Relaxed structures from a DFT study of Mg on Ga's site at the As core of the 90° Shockley partial in GaAs (F-43m)

They can include metastable forms and reference structures, such as a clean host or a free molecule. Learned potentials proposed many of the starting structures, and made any amorphous part.

The defect in the dipole's cell (As288Ga287Mg, net moment 1 μB), relaxed in r2SCAN:
576
Lattice="19.6274 -19.6999 0.0151 21.968 19.6999 -0.0305 0 0 16.0337" pbc="T T T"
Ga 22.716 -15.991 0.009
As 22.619 -13.536 0.006
Ga 17.986 -12.718 0.009
As 17.964 -10.255 0.006
As 10.98 -10.245 0.021
Ga 20.283 -9.436 0.005
As 20.325 -6.976 0.005
As 27.211 -6.982 0
Ga 22.643 -6.151 0.001
Ga 29.517 -6.183 0.019
Ga 8.598 -6.117 0.016
Ga 15.704 -6.141 0
As 36.243 -3.822 0
As 8.507 -3.657 0.017
As 22.77 -3.691 -0.002
As 29.593 -3.726 0.013
Ga 3.813 -2.865 0.012
Ga 18.191 -2.87 0
As 18.529 -0.425 -0.001
Ga 1.109 0.419 0.016
As 21.141 2.87 -0.006
As 14.353 3 -0.007
Ga 23.474 3.707 -0.011
Ga 16.641 3.75 -0.003
As 16.71 6.183 0.005
As 23.584 6.163 -0.005
As 30.584 6.152 0.044
Ga 19.006 6.988 -0.003
Ga 25.915 6.977 -0.002
Ga 32.932 6.964 -0.002
As 12.133 9.411 -0.012
As 19.026 9.432 0.003
As 25.948 9.44 -0.003
Ga 14.431 10.207 0.025
Ga 21.323 10.263 -0.007
Ga 28.272 10.269 0.009
As 21.284 12.717 -0.009
As 28.247 12.734 -0.007
Ga 16.697 13.448 -0.002
Ga 23.586 13.543 -0.013
As 23.478 15.999 -0.022
Ga 18.855 16.794 -0.017
As 3.458 -0.413 0.07
Ga 7.902 0.414 0.062
Ga 30.578 3.677 0.058
As 14.407 12.642 0.066
Ga 31.91 -2.978 0.25
Ga 13.892 0.618 0.258
As 32.492 -0.621 0.853
Ga 11.633 0.615 1.316
As 34.782 -0.651 1.78
Ga 12.178 -6.054 1.944
As 12.239 -3.569 1.856
As 28.807 -0.469 1.94
Ga 24.334 0.426 1.921
As 10.965 2.934 1.898
Ga 8.7 7.015 1.947
As 16.967 -16.822 2.004
Ga 19.271 -15.987 2.01
As 19.163 -13.534 2.01
As 26.041 -13.502 1.989
Ga 14.46 -12.753 2.012
Ga 21.467 -12.713 2.008
As 14.463 -10.266 2.007
As 21.437 -10.259 2.006
As 28.305 -10.256 1.99
Ga 30.615 -9.504 2.002
Ga 9.816 -9.387 2.03
Ga 16.796 -9.437 2.013
Ga 23.739 -9.43 2.006
As 30.611 -7.08 2.008
As 16.84 -6.967 2.018
As 23.772 -6.979 2.004
As 9.829 -6.894 2.016
Ga 19.177 -6.154 2.01
Ga 26.078 -6.169 1.999
As 5.026 -3.667 2.025
As 19.307 -3.693 2.015
As 26.174 -3.713 1.994
Ga 35.126 -3.069 2.028
Ga 21.646 -2.859 1.998
Ga 28.481 -2.923 2.005
Ga 14.68 -2.816 1.98
As 21.973 -0.411 1.979
Ga 17.492 0.418 2.025
Ga 39.282 0.427 1.974
As 4.233 2.876 1.998
As 17.714 2.871 2.002
As 24.635 2.874 1.983
Ga 34.131 3.551 2
Ga 20.021 3.698 2
Ga 27.011 3.668 1.988
Ga 6.486 3.76 1.961
Ga 13.21 3.823 1.973
As 27.086 6.142 1.998
As 34.093 6.063 1.99
As 13.268 6.239 2.003
As 20.129 6.152 2.001
Ga 15.575 6.984 2.01
Ga 22.438 6.986 1.999
Ga 29.427 6.97 2.048
As 15.582 9.417 2.025
As 22.474 9.444 2
As 29.457 9.453 2.019
Ga 17.875 10.231 2.011
Ga 24.788 10.272 1.999
As 17.84 12.674 2.013
As 24.763 12.733 1.995
Ga 20.121 13.52 1.998
Ga 27.079 13.572 2
As 20.013 15.973 1.987
Ga 22.29 16.815 1.982
As 21.973 19.272 1.985
Ga 32.904 -6.318 2.124
Ga 7.346 -2.797 2.062
As 15.194 -0.402 2.062
Ga 4.643 0.43 2.061
As 31.684 2.773 2.119
As 7.03 -0.342 2.2
As 32.872 -3.899 2.255
Ga 31.055 0.374 2.506
As 11.754 -0.363 3.65
Ga 11.182 -2.757 3.915
As 38.094 -0.435 3.923
Ga 27.649 0.405 3.889
Ga 35.708 0.398 3.886
Ga 9.855 3.809 3.928
As 9.844 6.237 3.945
As 20.431 -16.823 4.014
Ga 22.721 -15.989 4.017
As 15.669 -13.547 4.012
As 22.613 -13.541 4.013
Ga 17.99 -12.721 4.012
Ga 24.903 -12.717 4.007
As 10.98 -10.264 4.024
As 17.968 -10.261 4.012
As 24.864 -10.272 4.008
Ga 27.16 -9.474 3.998
Ga 13.302 -9.393 4.003
Ga 20.286 -9.441 4.01
As 20.327 -6.984 4.009
As 27.161 -7.041 4.005
As 13.324 -6.901 3.982
Ga 29.472 -6.329 4.01
Ga 22.642 -6.153 4.006
Ga 15.68 -6.113 4.019
Ga 8.674 -6.006 4.027
As 29.462 -3.915 3.999
As 36.254 -3.79 4.049
As 22.762 -3.698 4
As 15.777 -3.645 4.028
As 8.699 -3.496 4.029
Ga 3.788 -2.876 4.018
Ga 18.16 -2.852 4.015
Ga 25.079 -2.875 3.994
As 3.453 -0.42 4.018
As 25.346 -0.421 3.967
Ga 1.131 0.425 3.997
Ga 20.868 0.42 4.012
As 28.147 2.831 4.019
As 35.409 2.845 3.989
As 14.285 2.876 3.96
As 21.152 2.87 3.999
As 7.571 2.998 3.988
Ga 16.583 3.687 4.001
Ga 23.486 3.702 3.99
Ga 37.742 3.692 3.975
As 16.682 6.139 4.012
As 23.594 6.164 3.998
Ga 32.938 6.939 4.003
Ga 12.136 7.02 4.005
Ga 18.984 6.957 4.006
Ga 25.925 6.988 3.997
As 12.129 9.444 4.011
As 19.015 9.407 4.009
As 25.969 9.46 3.999
Ga 14.444 10.185 4.043
Ga 21.312 10.248 4.004
Ga 28.297 10.311 4.012
As 21.277 12.704 4.001
As 28.305 12.794 4
Ga 16.698 13.465 4.028
Ga 23.576 13.532 3.996
As 23.462 15.987 3.988
Ga 18.861 16.812 3.986
As 18.514 -0.408 4.067
Ga 14.055 0.408 4.052
Ga 30.572 3.615 4.12
As 30.591 6.105 4.069
As 14.431 12.608 4.088
Ga 31.676 -3.047 4.245
Ga 8.062 0.612 4.273
As 31.138 -0.645 4.809
Ga 10.315 0.609 5.339
As 28.829 -0.624 5.765
As 34.782 -0.486 5.934
Ga 39.256 0.417 5.931
As 10.94 2.929 5.91
As 16.954 -16.828 6.015
Ga 19.263 -15.996 6.019
As 19.154 -13.541 6.021
As 26.041 -13.5 6.025
Ga 14.502 -12.707 6.017
Ga 21.461 -12.722 6.019
As 21.428 -10.267 6.017
As 28.308 -10.256 6.003
As 14.482 -10.237 6.005
Ga 30.611 -9.48 6.031
Ga 9.817 -9.398 6.028
Ga 16.812 -9.427 6.014
Ga 23.73 -9.443 6.01
As 30.606 -7.053 6.039
As 16.853 -6.966 6.009
As 23.755 -6.994 6.012
As 9.829 -6.904 6.027
Ga 19.187 -6.154 6.012
Ga 26.061 -6.203 6.011
Ga 12.175 -6.058 6.006
As 26.125 -3.758 6.01
As 5.004 -3.692 6.013
As 19.314 -3.698 6.007
As 12.229 -3.567 6.004
Ga 28.426 -3.031 5.988
Ga 35.084 -2.951 6.023
Ga 21.652 -2.866 6.006
Ga 7.313 -2.817 6.013
As 21.975 -0.418 6.01
Ga 4.481 0.428 6.047
Ga 24.295 0.439 5.987
As 4.229 2.884 6.009
As 17.694 2.864 6.01
As 24.616 2.883 6.003
Ga 13.231 3.72 5.972
Ga 20.014 3.685 6.001
Ga 26.975 3.699 5.995
Ga 34.235 3.68 6.034
Ga 6.494 3.763 6.018
As 20.124 6.142 6.008
As 34.15 6.147 6.009
As 13.256 6.165 5.993
As 27.075 6.162 6.009
Ga 8.705 7.007 5.966
Ga 15.557 6.956 6.02
Ga 22.435 6.975 6.001
Ga 29.42 6.975 6.045
As 15.579 9.393 6.044
As 22.471 9.433 6.005
As 29.454 9.455 6.02
Ga 17.874 10.212 6.015
Ga 24.785 10.258 6.002
As 17.848 12.655 6.018
As 24.755 12.718 5.997
Ga 20.123 13.525 6.004
Ga 27.067 13.554 5.995
As 20.016 15.982 5.994
Ga 22.294 16.825 5.992
As 21.985 19.285 5.967
Ga 32.904 -6.294 6.096
Ga 14.641 -2.788 6.056
As 6.769 -0.403 6.095
Ga 17.327 0.421 6.067
As 31.905 2.824 6.146
As 32.871 -3.862 6.177
As 14.93 -0.337 6.195
Ga 32.554 0.439 6.474
As 10.195 -0.39 7.654
Ga 10.824 -2.783 7.915
As 25.486 -0.419 7.931
Ga 27.876 0.42 7.887
Ga 35.927 0.38 7.896
Ga 9.869 3.778 7.929
As 20.427 -16.823 8.026
Ga 22.717 -15.991 8.026
As 15.673 -13.536 8.027
As 22.619 -13.536 8.023
Ga 17.992 -12.712 8.027
Ga 24.901 -12.675 8.017
As 10.979 -10.256 8.037
As 17.965 -10.251 8.024
As 24.877 -10.234 8.016
Ga 13.311 -9.42 8.014
Ga 20.285 -9.435 8.022
Ga 27.182 -9.434 8.007
As 20.323 -6.976 8.022
As 27.204 -6.988 8.017
As 13.354 -6.944 7.99
Ga 22.64 -6.153 8.018
Ga 29.51 -6.197 8.037
Ga 8.599 -6.116 8.031
Ga 15.702 -6.144 8.017
As 36.232 -3.8 8.011
As 8.508 -3.656 8.033
As 15.829 -3.686 8.013
As 22.761 -3.693 8.016
As 29.567 -3.741 8.031
Ga 3.816 -2.864 8.029
Ga 18.19 -2.871 8.017
Ga 25.082 -2.863 8.008
As 18.526 -0.426 8.016
As 38.231 -0.44 7.966
Ga 1.118 0.421 8.031
Ga 20.85 0.421 7.998
As 35.438 2.819 8.024
As 7.624 2.887 8
As 21.139 2.868 8.009
As 28.178 2.86 7.976
As 14.353 3 8.01
Ga 16.641 3.748 8.015
Ga 23.47 3.707 8.005
Ga 37.747 3.704 8.006
As 30.595 6.109 8.042
As 9.838 6.209 7.965
As 16.71 6.181 8.025
As 23.581 6.163 8.01
Ga 12.138 6.983 7.995
Ga 19.007 6.983 8.014
Ga 25.91 6.979 8.013
Ga 32.935 6.95 8.017
As 12.134 9.411 8.005
As 19.029 9.427 8.02
As 25.947 9.442 8.011
Ga 14.433 10.203 8.045
Ga 21.324 10.261 8.01
Ga 28.27 10.274 8.018
As 21.288 12.715 8.008
As 28.247 12.737 8.006
Ga 16.692 13.459 8.01
Ga 23.589 13.543 8.003
As 23.483 15.999 7.994
Ga 18.853 16.795 7.999
As 3.463 -0.412 8.086
Ga 7.903 0.415 8.08
Ga 30.588 3.618 8.101
As 14.407 12.639 8.089
Ga 31.881 -3.015 8.237
Ga 13.893 0.617 8.275
As 32.436 -0.625 8.747
Ga 11.634 0.615 9.334
As 34.728 -0.618 9.78
As 12.24 -3.568 9.873
As 28.771 -0.472 9.94
Ga 24.32 0.428 9.946
As 10.965 2.934 9.915
As 16.974 -16.82 10.031
Ga 19.276 -15.985 10.032
As 19.164 -13.533 10.028
As 26.042 -13.502 10.006
Ga 14.461 -12.752 10.033
Ga 21.468 -12.713 10.025
As 14.463 -10.266 10.026
As 21.437 -10.259 10.023
As 28.305 -10.256 10.007
Ga 30.616 -9.505 10.019
Ga 9.816 -9.386 10.042
Ga 16.797 -9.437 10.031
Ga 23.738 -9.431 10.023
As 30.609 -7.081 10.026
As 16.84 -6.967 10.035
As 23.769 -6.98 10.021
As 9.829 -6.894 10.03
Ga 19.177 -6.155 10.028
Ga 26.074 -6.172 10.018
Ga 12.179 -6.054 9.96
As 5.027 -3.667 10.042
As 19.306 -3.694 10.033
As 26.167 -3.717 10.012
Ga 35.107 -3.04 10.03
Ga 21.644 -2.86 10.019
Ga 28.472 -2.928 10.033
Ga 14.681 -2.816 9.997
As 21.965 -0.412 9.998
Ga 17.493 0.417 10.044
Ga 39.289 0.429 9.98
As 4.233 2.876 10.016
As 17.714 2.869 10.02
As 24.631 2.875 9.997
Ga 34.136 3.551 10.033
Ga 20.021 3.697 10.018
Ga 27.004 3.674 10.007
Ga 6.486 3.76 9.978
Ga 13.21 3.823 9.99
As 20.13 6.15 10.019
As 27.084 6.147 10.008
As 34.094 6.063 10.014
As 13.268 6.239 10.021
Ga 8.7 7.015 9.965
Ga 15.575 6.985 10.029
Ga 22.438 6.985 10.017
Ga 29.426 6.974 10.038
As 15.581 9.419 10.047
As 22.475 9.443 10.017
As 29.456 9.455 10.019
Ga 17.876 10.231 10.022
Ga 24.789 10.272 10.015
As 17.84 12.674 10.02
As 24.764 12.733 10.011
Ga 20.122 13.519 10.012
Ga 27.08 13.572 10.016
As 20.015 15.972 9.999
Ga 22.292 16.814 9.994
As 21.978 19.272 9.993
Ga 32.895 -6.301 10.136
Ga 7.347 -2.797 10.079
As 15.195 -0.402 10.079
Ga 4.645 0.431 10.079
As 7.032 -0.342 10.217
As 31.685 2.767 10.154
As 32.855 -3.876 10.262
Ga 31.015 0.371 10.471
As 11.755 -0.362 11.667
Ga 11.183 -2.757 11.931
As 38.106 -0.437 11.917
Ga 27.65 0.412 11.908
Ga 35.719 0.381 11.948
Ga 9.855 3.809 11.946
As 20.432 -16.824 12.034
Ga 22.721 -15.99 12.036
As 15.667 -13.55 12.032
As 22.612 -13.542 12.03
Ga 17.988 -12.723 12.03
Ga 24.903 -12.718 12.025
As 10.98 -10.253 12.039
As 17.967 -10.262 12.029
As 24.862 -10.274 12.025
Ga 27.158 -9.475 12.016
Ga 13.303 -9.387 12.021
Ga 20.286 -9.442 12.027
As 20.328 -6.984 12.027
As 27.158 -7.044 12.022
As 13.325 -6.897 11.999
Ga 29.468 -6.331 12.029
Ga 22.642 -6.153 12.024
Ga 15.681 -6.111 12.036
Ga 8.674 -6.005 12.042
As 29.468 -3.923 12.016
As 36.254 -3.797 12.038
As 22.765 -3.697 12.019
As 15.778 -3.644 12.046
As 8.699 -3.495 12.046
Ga 3.788 -2.877 12.034
Ga 18.161 -2.851 12.034
Ga 25.082 -2.872 12.015
As 3.451 -0.421 12.033
As 25.347 -0.418 11.983
Ga 1.129 0.423 12.011
Ga 20.87 0.42 12.036
As 28.144 2.843 12.027
As 35.392 2.834 12.029
As 14.286 2.876 11.977
As 21.153 2.87 12.018
As 7.572 2.998 12.005
Ga 16.584 3.687 12.019
Ga 23.487 3.702 12.008
Ga 37.725 3.686 11.998
As 16.682 6.139 12.03
As 9.844 6.237 11.962
As 23.597 6.164 12.015
Ga 12.136 7.022 12.022
Ga 18.985 6.959 12.022
Ga 25.928 6.989 12.014
Ga 32.933 6.952 12.02
As 12.129 9.446 12.028
As 19.015 9.409 12.024
As 25.97 9.461 12.015
Ga 21.312 10.249 12.021
Ga 28.299 10.308 12.023
As 21.276 12.704 12.017
As 28.306 12.792 12.014
Ga 16.697 13.465 12.029
Ga 23.576 13.532 12.012
As 23.461 15.987 12.003
Ga 18.858 16.811 11.994
As 18.516 -0.408 12.087
Ga 14.056 0.408 12.069
Ga 30.553 3.681 12.128
As 30.576 6.15 12.059
Ga 14.439 10.201 12.059
As 14.422 12.627 12.105
Ga 31.667 -3.006 12.252
Ga 8.061 0.612 12.292
As 31.193 -0.621 12.745
Ga 10.314 0.609 13.355
As 28.878 -0.621 13.742
As 34.806 -0.567 13.942
Ga 39.251 0.409 13.945
As 10.94 2.929 13.927
As 16.947 -16.834 14.032
Ga 19.256 -16 14.036
As 19.152 -13.544 14.038
As 26.041 -13.5 14.042
Ga 14.498 -12.7 14.033
Ga 21.459 -12.723 14.036
As 21.428 -10.267 14.035
As 28.309 -10.255 14.02
As 14.484 -10.23 14.022
Ga 30.612 -9.475 14.049
Ga 9.817 -9.392 14.045
Ga 16.813 -9.423 14.031
Ga 23.73 -9.441 14.027
As 16.855 -6.963 14.026
As 23.758 -6.992 14.03
As 9.829 -6.899 14.044
Ga 19.189 -6.152 14.029
Ga 26.064 -6.197 14.028
Ga 12.175 -6.055 14.024
As 26.14 -3.752 14.027
As 5.003 -3.695 14.03
As 19.318 -3.696 14.025
As 12.229 -3.565 14.021
Ga 28.444 -3.017 14
Ga 35.123 -2.973 14.032
Ga 21.655 -2.864 14.025
Ga 7.312 -2.818 14.03
As 21.986 -0.417 14.031
Ga 24.311 0.437 14.013
As 4.23 2.883 14.027
As 17.695 2.865 14.027
As 24.618 2.883 14.02
Ga 13.232 3.721 13.989
Ga 20.016 3.687 14.019
Ga 26.977 3.699 14.011
Ga 34.156 3.7 14.044
Ga 6.494 3.763 14.035
As 20.125 6.145 14.025
As 13.256 6.166 14.01
As 27.076 6.164 14.026
As 34.148 6.167 14.025
Ga 8.705 7.009 13.983
Ga 15.556 6.96 14.035
Ga 22.437 6.975 14.019
As 22.472 9.434 14.022
As 29.453 9.464 14.036
Ga 17.873 10.216 14.029
Ga 24.787 10.258 14.02
As 17.845 12.657 14.027
As 24.754 12.718 14.015
Ga 20.119 13.525 14.019
Ga 27.068 13.549 14.012
As 20.011 15.982 14.007
Ga 22.29 16.824 14.006
As 21.983 19.283 13.98
As 30.608 -7.048 14.056
Ga 32.898 -6.258 14.116
Ga 14.641 -2.786 14.073
As 6.766 -0.403 14.112
Ga 4.477 0.426 14.065
Ga 17.328 0.422 14.085
As 31.805 2.93 14.117
Ga 29.418 6.988 14.061
As 15.576 9.399 14.056
As 32.876 -3.829 14.193
As 14.931 -0.336 14.213
Mg 32.566 0.533 14.561
As 10.194 -0.39 15.671
Ga 10.823 -2.783 15.932
As 25.523 -0.417 15.95
Ga 35.927 0.341 15.879
Ga 27.936 0.416 15.884
Ga 9.869 3.778 15.946
As 20.426 -16.825 16.041
As 15.665 -13.545 16.04
Ga 24.901 -12.674 16.034
As 24.879 -10.232 16.033
Ga 13.312 -9.415 16.031
Ga 27.184 -9.429 16.023
As 13.355 -6.94 16.007
As 15.83 -3.684 16.03
Ga 25.092 -2.857 16.022
As 38.243 -0.443 15.991
Ga 20.854 0.422 16.015
As 35.4 2.794 16.016
As 7.624 2.887 16.016
As 28.185 2.865 15.992
Ga 37.716 3.689 16.012
As 9.838 6.209 15.981
Ga 12.137 6.983 16.012
